Relaxed crystal structures

GaTa3O9 (Pmma), relaxed in r2SCAN:
{"group": "Pmma", "cell": {"a": 7.318, "b": 8.754, "c": 4.908}, "sites": [["Ga", "2e", 0.25, 0, 0.0345], ["Ta", "2b", 0, 0.5, 0], ["Ta", "4h", 0, 0.1896, 0.5], ["O", "2f", 0.25, 0.5, 0.136], ["O", "4i", 0.0698, 0, 0.7544], ["O", "4k", 0.25, 0.1549, 0.3148], ["O", "8l", 0.0716, 0.3312, 0.7526]]}

LuTa3O9 (P21/m), relaxed in r2SCAN:
{"group": "P2_1/m", "cell": {"a": 5.192, "b": 7.406, "c": 8.219, "beta": 92.52}, "sites": [["Lu", "2e", 0.0325, 0.25, 0.4344], ["Ta", "2a", 0, 0, 0], ["Ta", "4f", 0.4715, 0.0079, 0.6968], ["O", "2e", 0.1049, 0.25, 0.9771], ["O", "2e", 0.3269, 0.25, 0.651], ["O", "2e", 0.4158, 0.25, 0.313], ["O", "4f", 0.1443, 0.5673, 0.7829], ["O", "4f", 0.2557, 0.5461, 0.4669], ["O", "4f", 0.3292, 0.5588, 0.1187]]}

TlTa3O9 (P21/m), relaxed in r2SCAN:
{"group": "P2_1/m", "cell": {"a": 5.251, "b": 7.474, "c": 8.406, "beta": 91.05}, "sites": [["Tl", "2e", 0.0286, 0.25, 0.4527], ["Ta", "2a", 0, 0, 0], ["Ta", "4f", 0.4791, 0.0062, 0.7], ["O", "2e", 0.0975, 0.25, 0.9798], ["O", "2e", 0.3566, 0.25, 0.6617], ["O", "2e", 0.395, 0.25, 0.3217], ["O", "4f", 0.1698, 0.5636, 0.7953], ["O", "4f", 0.2609, 0.5457, 0.4785], ["O", "4f", 0.3138, 0.5527, 0.1266]]}

GaNb3O9 (Pmma), relaxed in r2SCAN:
{"group": "Pmma", "cell": {"a": 7.33, "b": 8.765, "c": 4.9}, "sites": [["Ga", "2e", 0.25, 0, 0.0342], ["Nb", "2b", 0, 0.5, 0], ["Nb", "4h", 0, 0.1894, 0.5], ["O", "2f", 0.25, 0.5, 0.1343], ["O", "4i", 0.0707, 0, 0.7545], ["O", "4k", 0.25, 0.1555, 0.3108], ["O", "8l", 0.0718, 0.3308, 0.7519]]}

InNb3O9 (P21/m), relaxed in r2SCAN:
{"group": "P2_1/m", "cell": {"a": 5.117, "b": 7.393, "c": 8.281, "beta": 91.67}, "sites": [["In", "2e", 0.0263, 0.25, 0.4409], ["Nb", "2a", 0, 0, 0], ["Nb", "4f", 0.4762, 0.0091, 0.6973], ["O", "2e", 0.1084, 0.25, 0.9764], ["O", "2e", 0.3208, 0.25, 0.6498], ["O", "2e", 0.3949, 0.25, 0.3168], ["O", "4f", 0.149, 0.5697, 0.7848], ["O", "4f", 0.2546, 0.5533, 0.4703], ["O", "4f", 0.3305, 0.5613, 0.1196]]}

YTa3O9 (P21/m), relaxed in r2SCAN:
{"group": "P2_1/m", "cell": {"a": 5.261, "b": 7.449, "c": 8.22, "beta": 92.45}, "sites": [["Y", "2e", 0.034, 0.25, 0.4351], ["Ta", "2a", 0, 0, 0], ["Ta", "4f", 0.4723, 0.0076, 0.6978], ["O", "2e", 0.0994, 0.25, 0.979], ["O", "2e", 0.3357, 0.25, 0.6546], ["O", "2e", 0.4232, 0.25, 0.3126], ["O", "4f", 0.148, 0.5641, 0.7844], ["O", "4f", 0.2589, 0.5428, 0.467], ["O", "4f", 0.3254, 0.556, 0.1196]]}

LuTa3O9 (P21), no spin, relaxed in r2SCAN:
{"group": "P2_1", "cell": {"a": 5.19, "b": 7.411, "c": 8.217, "beta": 92.53}, "sites": [["Lu", "2a", 0.0325, 0.25, 0.4343], ["Ta", "2a", 0.0029, 0.0075, -0.0009], ["Ta", "2a", 0.4718, 0.0073, 0.6964], ["Ta", "2a", 0.471, 0.4916, 0.6971], ["O", "2a", 0.1056, 0.2515, 0.9769], ["O", "2a", 0.327, 0.2499, 0.6511], ["O", "2a", 0.4158, 0.2498, 0.3129], ["O", "2a", 0.1444, 0.5681, 0.783], ["O", "2a", 0.1441, 0.9334, 0.7828], ["O", "2a", 0.2555, 0.546, 0.467], ["O", "2a", 0.2559, 0.9538, 0.4668], ["O", "2a", 0.3295, 0.5589, 0.1188], ["O", "2a", 0.3288, 0.9411, 0.1187]]}
